Relaxed structures from a DFT study of TiCl4 adsorbed on AlN(10-10), with one F on each top Al and one H on each top N

They can include metastable forms and reference structures, such as a clean host or a free molecule. Learned potentials proposed many of the starting structures, and made any amorphous part.

A slab (Al48Cl4F12H12N48Ti), relaxed in r2SCAN+rVV10 with the first 60 atoms held:
125
Lattice="10.556 0 0 -4.6852 8.7729 0 0 0 33" pbc="T T F"
F 1.662 0.183 5
F 4.399 1.645 5
F 7.137 3.107 5
F -0.681 4.57 5
F 2.057 6.031 5
F 4.794 7.494 5
H 8.136 1.237 5.637
H 0.318 2.699 5.636
H 3.056 4.161 5.636
H 5.794 5.623 5.637
H -2.025 7.085 5.637
H 0.713 8.548 5.637
Al 1.38 0.71 6.552
N 8.307 0.917 6.597
Al 4.118 2.172 6.552
N 0.489 2.379 6.597
Al 6.856 3.635 6.552
N 3.227 3.841 6.597
Al -0.963 5.097 6.552
N 5.964 5.304 6.597
Al 1.775 6.559 6.552
N -1.854 6.766 6.597
Al 4.513 8.021 6.552
N 0.884 8.228 6.597
Al 6.636 0.751 7.45
Al -1.182 2.213 7.45
Al 1.556 3.675 7.45
Al 4.294 5.137 7.45
Al -3.524 6.599 7.45
Al -0.787 8.061 7.45
N 3.015 0.944 7.467
N 5.753 2.406 7.467
N -2.066 3.868 7.467
N 0.672 5.33 7.467
N 3.41 6.792 7.467
N -4.408 8.254 7.467
N 6.924 0.213 9.236
N -0.894 1.675 9.236
N 1.843 3.137 9.236
N 4.581 4.599 9.236
N -3.237 6.062 9.236
N -0.499 7.524 9.236
Al 0 0 9.25
Al 2.738 1.462 9.25
Al 5.476 2.924 9.25
Al -2.342 4.386 9.25
Al 0.395 5.848 9.25
Al 3.133 7.311 9.25
Al 5.278 0.001 10.14
Al 8.015 1.463 10.14
Al 0.197 2.925 10.14
Al 2.935 4.387 10.14
Al 5.673 5.849 10.14
Al -2.146 7.311 10.14
N 1.646 0.213 10.15
N 4.383 1.675 10.15
N 7.121 3.137 10.151
N -0.697 4.6 10.151
N 2.041 6.062 10.15
N 4.779 7.524 10.15
Al 1.371 0.732 11.939
N 8.292 0.943 11.929
Al 4.107 2.194 11.94
N 0.476 2.406 11.929
Al 6.843 3.655 11.941
N 3.211 3.868 11.93
Al -0.972 5.119 11.941
N 5.949 5.33 11.93
Al 1.764 6.581 11.94
N -1.866 6.794 11.93
Al 4.501 8.041 11.94
N 0.872 8.256 11.931
Al 6.648 0.732 12.832
N 3.015 0.947 12.844
Al -1.171 2.193 12.821
N 5.752 2.404 12.844
Al 1.566 3.655 12.831
N -2.064 3.867 12.838
Al 4.301 5.119 12.829
N 0.675 5.33 12.844
Al -3.513 6.58 12.828
N 3.408 6.795 12.845
Al -0.774 8.046 12.829
N -4.408 8.254 12.836
Al -0.003 0.007 14.624
N 6.935 0.217 14.624
Al 2.73 1.478 14.634
N -0.89 1.668 14.607
Al 5.46 2.947 14.63
N 1.836 3.131 14.622
Al -2.354 4.409 14.623
N 4.571 4.596 14.61
Al 0.387 5.876 14.629
N -3.235 6.06 14.61
Al 3.126 7.327 14.635
N -0.489 7.531 14.61
N 1.665 0.184 15.466
Al 8.027 1.462 15.5
N 4.398 1.65 15.486
Al 0.193 2.916 15.496
N 7.131 3.111 15.462
Al 2.942 4.368 15.532
N -0.679 4.578 15.46
Al 5.683 5.824 15.522
N 2.055 6.036 15.486
Al -2.129 7.29 15.522
N 4.793 7.492 15.467
Al 0.606 8.758 15.532
H 4.229 1.969 16.447
H 7.013 3.426 16.435
H -0.875 4.85 16.434
H 1.883 6.353 16.447
H 1.477 0.41 16.453
H 4.71 7.775 16.454
F 8.395 1.041 17.107
F 0.345 2.377 17.103
F 3.157 3.801 17.08
F 5.923 5.271 17.066
F -1.802 6.784 17.066
F 0.957 8.264 17.08
Cl -1.959 3.688 18.39
Cl -4.533 8.502 18.36
Ti -0.898 1.716 18.87
Cl 8.179 0.907 20.24
Cl 0.618 2.505 20.211

A slab (Al48Cl4F12H12N48Ti), relaxed in r2SCAN+rVV10 with the first 60 atoms held:
125
Lattice="10.556 0 0 -4.6852 8.7729 0 0 0 33" pbc="T T F"
F 1.662 0.183 5
F 4.399 1.645 5
F 7.137 3.107 5
F -0.681 4.57 5
F 2.057 6.031 5
F 4.794 7.494 5
H 8.136 1.237 5.637
H 0.318 2.699 5.636
H 3.056 4.161 5.636
H 5.794 5.623 5.637
H -2.025 7.085 5.637
H 0.713 8.548 5.637
Al 1.38 0.71 6.552
N 8.307 0.917 6.597
Al 4.118 2.172 6.552
N 0.489 2.379 6.597
Al 6.856 3.635 6.552
N 3.227 3.841 6.597
Al -0.963 5.097 6.552
N 5.964 5.304 6.597
Al 1.775 6.559 6.552
N -1.854 6.766 6.597
Al 4.513 8.021 6.552
N 0.884 8.228 6.597
Al 6.636 0.751 7.45
Al -1.182 2.213 7.45
Al 1.556 3.675 7.45
Al 4.294 5.137 7.45
Al -3.524 6.599 7.45
Al -0.787 8.061 7.45
N 3.015 0.944 7.467
N 5.753 2.406 7.467
N -2.066 3.868 7.467
N 0.672 5.33 7.467
N 3.41 6.792 7.467
N -4.408 8.254 7.467
N 6.924 0.213 9.236
N -0.894 1.675 9.236
N 1.843 3.137 9.236
N 4.581 4.599 9.236
N -3.237 6.062 9.236
N -0.499 7.524 9.236
Al 0 0 9.25
Al 2.738 1.462 9.25
Al 5.476 2.924 9.25
Al -2.342 4.386 9.25
Al 0.395 5.848 9.25
Al 3.133 7.311 9.25
Al 5.278 0.001 10.14
Al 8.015 1.463 10.14
Al 0.197 2.925 10.14
Al 2.935 4.387 10.14
Al 5.673 5.849 10.14
Al -2.146 7.311 10.14
N 1.646 0.213 10.15
N 4.383 1.675 10.15
N 7.121 3.137 10.151
N -0.697 4.6 10.151
N 2.041 6.062 10.15
N 4.779 7.524 10.15
Al 1.367 0.733 11.94
N 8.293 0.944 11.933
Al 4.106 2.193 11.94
N 0.473 2.405 11.929
Al 6.845 3.655 11.942
N 3.213 3.868 11.926
Al -0.974 5.117 11.941
N 5.95 5.33 11.928
Al 1.763 6.58 11.941
N -1.87 6.79 11.925
Al 4.502 8.043 11.941
N 0.872 8.256 11.932
Al 6.652 0.73 12.834
N 3.014 0.943 12.842
Al -1.169 2.193 12.833
N 5.754 2.401 12.843
Al 1.567 3.658 12.824
N -2.064 3.867 12.844
Al 4.303 5.12 12.826
N 0.671 5.331 12.843
Al 7.04 6.581 12.826
N 3.408 6.796 12.843
Al -0.781 8.04 12.818
N -4.41 8.257 12.846
Al 10.545 0.014 14.637
N 6.931 0.209 14.639
Al 2.721 1.486 14.628
N 9.66 1.673 14.623
Al 5.458 2.949 14.624
N 1.843 3.138 14.599
Al -2.352 4.411 14.627
N 4.58 4.599 14.602
Al 0.389 5.862 14.634
N -3.235 6.063 14.603
Al 3.129 7.315 14.635
N -0.503 7.517 14.596
N 1.661 0.186 15.482
Al 8.024 1.466 15.534
N 4.394 1.649 15.47
Al 0.219 2.909 15.529
N 7.125 3.122 15.468
Al 2.948 4.362 15.523
N -0.684 4.57 15.484
Al 5.689 5.817 15.522
N 2.056 6.028 15.477
Al -2.138 7.29 15.519
N 4.798 7.483 15.478
Al 0.579 8.762 15.472
H 1.501 0.507 16.444
H 4.256 1.944 16.448
H 6.949 3.433 16.432
H -0.853 4.889 16.446
H 1.965 6.311 16.464
H 4.631 7.756 16.454
F 0.741 8.171 17.049
F 0.572 2.398 17.069
F 3.245 3.825 17.062
F 5.996 5.292 17.066
F -1.837 6.762 17.065
Cl 8.402 1.02 17.588
F 2.599 7.074 18.191
Cl 5.296 1.537 18.897
Ti 1.537 8.246 19.078
Cl -0.059 6.992 19.843
Cl 2.802 8.589 20.817
